Relaxed surfaces of GeMgZn12LiAlF32 (P1)

Miller indices refer to the conventional cell with roughly a = 8.9 Å, b = 8.9 Å, c = 8.9 Å, alpha = 78.4°, beta = 109.9°, gamma = 63.0°. A slab's termination, or an adsorbate's site, needn't be the most stable one. Unless it was free, the lattice is the bulk crystal's, which may come from another functional.

A (010) slab (2 Al, 64 F, 2 Ge, 2 Li, 2 Mg and 24 Zn atoms), relaxed in r2SCAN+rVV10 with the first 40 atoms held:
96
Lattice="8.8568 0 0 -3.0263 8.4421 0 0 0 27.5557" pbc="T T F"
Zn 3.933 0.603 11.328
F -0.258 3.999 11.327
Zn 6.702 4.625 11.411
Zn 3.824 6.886 11.429
F 5.82 0.166 11.54
F 1.746 1.01 11.513
Al 0.773 2.524 11.451
F 4.705 5.092 11.599
F 2.111 3.498 12.26
F 6.16 3.011 12.417
F 0.211 7.568 12.471
Zn -1.829 7.668 12.546
F 5.13 7.908 12.498
Li 7.035 1.262 12.649
Zn 4.172 3.395 12.551
Ge 1.045 5.641 12.557
F 0.074 2.2 13.108
F 3.919 1.535 13.207
F -1.904 5.689 13.216
F 2.799 6.342 13.23
F 1.563 0.017 14.337
F 4.486 4.253 14.326
F 6.447 0.614 14.429
F 0.574 4.857 14.461
Zn 3.316 0.863 14.969
Zn 0.316 2.92 14.984
Zn 6.224 5.079 14.97
Zn 3.241 7.198 15.034
F 2.276 2.667 15.112
F 7.172 3.342 15.126
F 5.19 6.89 15.166
F 1.184 7.537 15.159
F -0.264 1.261 15.967
F 4.64 1.998 16.018
F 2.684 5.531 15.998
F -1.31 6.249 16.013
Zn 6.585 1.643 16.129
Zn 3.606 3.784 16.147
Mg -2.306 8.008 16.082
Zn 0.632 5.879 16.235
F 5.815 3.362 7.175
F -0.129 7.599 7.218
F 4.594 8.138 7.218
F 1.724 3.862 7.292
F 6.405 5.962 7.848
F 3.494 1.765 7.908
F -0.467 2.426 7.88
Zn 7.373 4.127 7.931
Zn 4.479 6.382 7.948
F 2.447 6.657 7.864
Zn 1.561 2.113 8.004
Zn 1.438 8.352 7.965
F 0.982 0.415 8.726
F 3.91 4.65 8.704
F 5.797 1.1 8.78
Mg 4.84 2.908 8.811
F -0.119 5.261 8.759
Zn 7.78 0.78 8.891
Zn 1.865 4.983 8.891
Zn -1.124 7.089 8.879
F 6.404 3.756 9.663
F 4.628 7.363 9.702
F 0.515 7.984 9.729
F 1.513 3.028 9.847
F 4.121 2.431 10.606
F 2.232 5.904 10.589
F -0.578 1.612 10.667
F -1.736 6.528 10.729
F 2.326 0.489 16.794
F 0.376 3.939 16.84
F 5.318 4.683 16.808
F 3.267 8.101 16.969
F 2.863 3.168 17.815
F 5.855 7.445 17.752
F 1.151 6.778 17.866
F 6.754 2.467 18.063
F 4.657 0.744 18.489
Zn 5.761 5.613 18.555
F 3.52 6.026 18.646
Al 2.581 7.625 18.633
Zn 2.724 1.27 18.655
Zn -0.231 3.514 18.691
F -1.176 5.277 18.663
F 0.606 1.688 18.861
F 6.986 0.118 19.393
F 5.039 4.022 19.536
Zn 2.985 4.242 19.514
Zn -2.879 8.344 19.544
Li 0.178 6.45 19.612
F -0.9 8.093 19.594
F 1.121 4.604 19.684
Ge 5.956 2.234 19.946
F 3.009 2.447 20.237
F 1.847 7.241 20.158
F 5.719 6.615 20.272
F 7.586 3.055 20.366

A (10-1) slab (2 Al, 64 F, 2 Ge, 2 Li, 2 Mg and 24 Zn atoms), relaxed in r2SCAN+rVV10 with the first 40 atoms held:
96
Lattice="8.8986 0 0 -3.043 8.4247 0 0 0 27.5162" pbc="T T F"
Zn 2.928 4.203 11.298
Zn 5.896 2.065 11.405
Mg -0.009 6.255 11.415
Zn 5.859 8.402 11.375
F 7.941 1.722 11.498
F 1.952 5.927 11.502
F -1.921 6.632 11.478
F 3.942 2.42 11.617
F 4.512 7.299 12.336
F 0.521 7.911 12.341
F 6.482 3.747 12.391
Zn 2.542 1.196 12.507
F 1.606 3.087 12.471
Zn 5.679 5.564 12.499
Zn -0.37 3.345 12.565
Zn 2.563 7.563 12.568
F 3.882 4.851 12.984
F 0.874 0.363 13.166
F 5.795 1.06 13.209
F -0.164 5.289 13.185
F -0.72 2.504 14.329
F 6.204 6.067 14.307
F 2.149 6.698 14.312
F 3.239 1.397 14.371
Ge 3.464 3.788 14.747
Li -2.618 7.953 14.893
Zn 6.46 1.589 14.998
Zn 0.404 5.867 15.002
F 5.601 3.37 15.133
F 4.334 8.25 15.127
F 1.419 4.097 15.177
F -0.444 7.613 15.296
F 3.988 5.34 15.904
F 4.866 0.475 16.009
Al 3.051 0.763 16.049
F 1.275 1.189 15.99
F -0.865 4.713 16.061
Zn 6.112 5.118 16.076
Zn 3.061 7.148 16.136
Zn 0.148 2.862 16.151
Ge 8.139 0.682 7.112
F 6.658 3.154 7.24
F 2.928 2.759 7.326
F 1.061 7.467 7.291
F 5.018 7.125 7.352
F 1.49 0.025 7.845
Zn 4.908 2.764 7.946
F 4.478 4.687 7.948
F 0.179 4.885 7.928
F 6.498 0.658 8.002
Li 2.278 4.58 8.025
Zn -0.584 6.74 7.996
F -0.063 1.971 8.567
Zn 2.06 1.693 8.82
F 6.676 5.732 8.752
Zn -1.129 3.746 8.869
Al 4.882 6.127 8.903
F 3.065 6.339 8.909
F 4.072 1.335 9.016
Zn 1.985 7.989 8.967
F 2.209 3.576 9.631
F 6.113 3.001 9.698
F 0.27 7.129 9.743
F 5.183 7.679 9.696
F 4.694 5.218 10.489
F 1.663 0.927 10.646
F -0.375 4.396 10.691
F 5.708 0.159 10.765
F 3.397 2.39 16.831
F 7.39 1.953 16.87
F 1.43 6.23 16.88
F 6.276 6.918 16.895
F 2.863 0 17.674
F 0.968 3.477 17.821
F 5.696 4.117 17.757
F 3.785 7.763 17.839
Zn 4.088 3.236 18.618
Zn -1.908 7.469 18.602
Mg 7.107 1.128 18.673
F 3.178 5.033 18.743
Zn 1.105 5.345 18.653
F 0.212 0.84 18.773
F 5.159 1.427 18.773
F -0.876 5.627 18.751
Zn 3.767 0.289 19.501
Zn 6.63 4.487 19.516
F 2.77 2.101 19.636
Zn 0.832 2.515 19.582
F 7.67 2.799 19.585
Zn 3.76 6.721 19.58
F 1.714 7.013 19.646
F 5.682 6.314 19.678
F -0.871 7.96 20.191
F 6.971 0.043 20.306
F 5.071 3.727 20.285
F 0.986 4.253 20.32

A (110) slab (2 Al, 64 F, 2 Ge, 2 Li, 2 Mg and 24 Zn atoms), relaxed in r2SCAN+rVV10 with the first 41 atoms held:
96
Lattice="8.8568 0 0 4.0624 7.9172 0 0 0 29.2385" pbc="T T F"
Li 8.071 4.955 11.418
F 7.483 3.068 11.588
F 5.139 7.243 11.658
F 7.292 0.345 11.806
F 4.955 4.565 11.902
Zn 4.352 2.685 12.043
Al 10.666 6.575 12.051
F 3.367 0.895 12.454
F 9.967 4.938 12.462
F 9.629 1.951 12.828
F 7.196 5.909 12.902
Zn 7.621 1.967 13.242
Zn 5.208 5.95 13.307
F 12.004 6.258 13.276
F 9.635 7.315 13.332
F 5.676 2.218 13.516
F 3.312 3.323 13.736
Zn 10.209 3.547 13.911
Zn 7.738 7.505 13.935
F 8.209 3.597 14.354
F 5.741 7.534 14.438
F 8.005 0.804 14.801
F 5.522 4.709 14.838
Zn 4.642 2.861 15.188
Ge 10.937 6.9 15.342
F 4.055 0.967 15.419
F 10.467 4.843 15.441
F 1.511 2.326 15.628
F 7.989 6.324 15.665
Zn 7.26 4.477 15.859
Zn 0.798 0.533 15.989
F 6.336 2.651 16.297
F 3.835 6.589 16.262
F 3.721 3.739 16.706
F 10.104 7.797 17.049
Zn 10.525 3.672 17.121
Zn 8.064 7.771 17.172
F 2.104 0 17.369
F 8.583 4.031 17.361
F 8.625 1.164 17.595
F 6.226 5.069 17.582
F 8.748 0.619 6.986
F 6.343 5.145 7.29
Ge 5.189 3.371 7.418
F 11.235 5.382 7.791
Zn 11.842 7.113 7.782
F 4.673 1.621 8.036
F 2.036 2.641 7.988
F 8.688 6.718 8.059
Zn 1.317 0.931 8.296
F 6.842 3.038 8.51
Zn 7.814 5.072 8.47
F 4.72 6.956 8.767
F 6.789 0.241 9.059
F 4.389 4.128 9.099
Zn 2.245 4.083 9.311
Zn 4.702 0.176 9.408
F 9.182 4.308 9.622
F 2.73 0.459 9.698
F 9.191 1.497 9.987
Zn 7.243 1.851 10.106
F 6.836 5.486 10.131
Zn 4.92 5.766 10.284
F 5.276 1.747 10.621
F 11.668 5.822 10.704
F 2.629 2.921 10.944
F 9.295 6.813 10.918
Mg 1.76 1.126 11.318
Zn 4.251 5.305 17.783
Zn 6.725 1.515 17.866
F 11.059 5.358 18.22
F 4.523 1.591 18.388
F 2.148 2.576 18.746
F 8.387 6.512 18.733
Li 1.038 0.578 18.917
Mg 7.595 4.706 18.918
F 4.531 6.69 19.136
F 6.976 2.889 19.249
F 4.243 3.97 19.546
F 6.655 0.229 19.593
Al 3.62 2.282 19.81
Zn 10.197 6.249 19.856
F 2.858 0.632 20.07
F 9.183 4.437 20.07
F 8.947 1.235 20.418
F 6.532 5.288 20.44
Zn 4.567 5.712 20.827
Zn 6.932 1.68 20.867
F 4.971 1.938 20.951
Zn 9.581 2.887 21.146
F 2.611 2.855 21.235
F 11.581 5.757 21.163
Zn 7.219 7.008 21.227
F 9.038 6.86 21.43
F 7.888 2.803 22.101
F 5.523 6.9 22.067

A (131) slab (4 Al, 128 F, 4 Ge, 4 Li, 4 Mg and 48 Zn atoms), relaxed in r2SCAN+rVV10 with the first 79 atoms held:
192
Lattice="13.8516 0 0 6.3081 13.1409 0 0 0 25.6925" pbc="T T F"
F 6.123 2.94 10.748
F 12.827 3.125 10.715
F 15.928 9.57 10.7
F 9.11 9.685 10.702
Zn 10.788 2.9 11.118
Zn 3.959 2.999 11.086
Ge 12.306 6.071 11.133
Mg 5.482 6.308 11.071
Zn 13.984 9.537 11.117
Zn 8.674 12.835 11.112
Zn 7.156 9.529 11.176
Li 15.639 12.702 11.151
F 8.691 3.256 11.289
F 1.948 3.404 11.255
F 5.145 9.928 11.254
F 12.005 9.879 11.308
F 4.051 5.016 11.442
F 14.093 11.529 11.488
F 7.176 11.598 11.502
Al 7.441 2.003 11.623
Zn 14.308 2.146 11.625
Zn 15.935 5.419 11.606
Zn 17.458 8.722 11.629
Zn 12.156 11.912 11.6
F 10.682 4.86 11.688
Zn 8.779 5.453 11.674
Zn 10.454 8.675 11.716
Zn 19.066 11.972 11.677
F 6.197 0.721 11.868
F 6.854 5.342 12.064
F 17.156 11.858 12.11
F 10.163 11.972 12.123
F 13.995 5.339 12.169
F 16.072 7.288 12.244
F 12.944 0.703 12.289
F 9.12 7.277 12.27
F 1.802 0.909 12.646
F 8.627 1.01 12.596
F 4.94 7.441 12.589
F 11.926 7.391 12.595
F 4.036 2.72 13.047
F 11.013 2.615 13.076
F 14.147 9.192 13.076
F 7.32 9.389 13.127
F 6.929 2.834 13.186
F 13.752 2.858 13.465
F 10.038 9.399 13.503
F 16.934 9.442 13.459
F 8.958 4.756 13.644
F 15.991 4.871 13.645
F 5.461 11.267 13.692
F 12.164 11.452 13.659
Mg 12.363 1.494 14.014
Zn 17.148 11.326 14.03
Ge 5.335 1.257 14.077
Zn 7.013 4.723 14.061
Zn 14.037 4.715 14.12
Li 8.668 7.888 14.094
Zn 15.555 8.021 14.056
Zn 10.126 11.227 14.061
F 12.026 5.114 14.198
F 8.029 11.583 14.232
F 15.137 11.731 14.199
F 5.034 5.065 14.252
F 10.932 0.202 14.386
F 7.122 6.715 14.432
F 14.057 6.784 14.445
Zn 8.965 0.605 14.55
Zn 5.185 7.098 14.543
F 3.711 0.046 14.631
Zn 1.808 0.639 14.617
Zn 10.487 3.908 14.572
Zn 12.096 7.158 14.621
Al 6.779 10.331 14.566
Zn 13.646 10.473 14.568
Zn 3.483 3.861 14.659
F 5.534 9.048 14.812
F 13.735 0.529 15.008
F 17.044 7.158 15.067
F 17.988 12.384 7.217
F 7.881 5.702 7.282
F 14.842 5.933 7.268
F 11.013 12.215 7.268
F 10.635 5.919 7.547
F 6.787 12.718 7.542
F 3.693 5.949 7.64
F 13.756 12.476 7.579
F 2.742 1.357 7.736
F 9.635 1.346 7.754
F 5.869 7.962 7.829
Ge 5.56 11.26 7.816
F 12.924 7.762 7.854
Li 2.328 4.801 8.054
F 17.461 9.625 8.104
Zn 7.801 1.103 8.209
Zn 0.894 1.333 8.219
F 5.835 1.661 8.223
Zn 9.259 4.685 8.192
Zn 3.974 7.69 8.159
Zn 10.982 7.685 8.185
F 8.997 8.254 8.18
Mg 12.399 11.258 8.175
F 12.621 1.689 8.285
F 7.822 3.26 8.339
F 14.648 3.293 8.287
F 11.037 9.769 8.301
F 15.485 8.147 8.395
Zn 4.209 0.436 8.554
Al 14.287 6.848 8.612
Zn 7.355 7.037 8.582
Zn 11.045 0.387 8.685
Zn 12.761 3.599 8.733
Zn 5.924 3.632 8.79
Zn 9.113 10.189 8.772
Zn 15.776 10.209 8.789
F 13.016 5.514 8.907
F 10.759 3.675 9.138
F 13.818 10.208 9.06
F 4.025 3.537 9.167
F 7.208 10.142 9.19
F 16.067 12.045 9.323
F 9.168 12.078 9.307
F 6.052 5.479 9.381
F 18.91 12.147 9.569
F 15.441 5.855 9.709
F 11.858 12.292 9.714
F 8.744 5.802 9.768
F 0.956 0.918 10.165
F 7.975 1.081 10.193
F 4.111 7.471 10.161
F 10.968 7.514 10.161
F 13.769 7.666 10.279
F 3.731 1.119 10.499
F 10.724 1.081 10.53
F 6.876 7.673 10.53
F 10.185 7.108 15.04
F 7.09 0.618 15.146
F 2.187 2.437 15.267
F 9.19 2.419 15.316
F 12.349 8.99 15.333
F 4.984 2.6 15.518
F 11.874 2.64 15.533
F 7.986 9.333 15.514
F 15.063 9.247 15.598
F 7.259 4.24 15.946
F 17.393 10.994 15.912
F 14.017 4.344 16.014
F 10.406 10.827 15.983
F 6.267 11.097 16.186
F 10.057 4.672 16.401
F 13.175 11.226 16.415
F 3.055 4.622 16.467
F 5.238 6.624 16.672
F 8.235 13.053 16.677
F 12.268 6.363 16.796
F 15.289 13.095 16.805
Zn 3.129 6.426 16.945
Zn 10.105 6.524 16.899
Zn 6.274 13.049 16.922
Zn 13.303 13.091 17.015
F 14.733 6.694 17.088
Mg 11.818 9.821 17.108
F 5.056 0.36 17.162
Zn 8.659 3.149 17.167
F 11.897 0.243 17.309
F 8.193 7.044 17.282
Ge 4.939 9.538 17.317
Li 1.839 3.052 17.4
Al 13.648 5.321 17.399
Zn 6.747 5.53 17.397
Zn 8.409 9.097 17.429
Zn 9.888 12.156 17.449
Zn 12.018 2.416 17.483
F 10.344 8.438 17.501
Zn 15.045 8.926 17.55
Zn 16.795 12.015 17.456
F 13.877 1.787 17.604
F 7.065 1.885 17.647
Zn 5.064 2.483 17.562
F 10.203 2.338 18.034
F 16.695 7.949 18.03
F 13.234 8.913 18.037
F 3.301 2.184 18.081
F 5.424 4.286 18.102
F 12.397 4.282 18.093
F 8.608 10.847 18.137
F 6.562 9.096 18.186
F 15.707 10.642 18.214
F 8.184 4.618 18.349
F 14.858 4.601 18.393
F 18.534 11.048 18.363
F 11.31 11.178 18.376
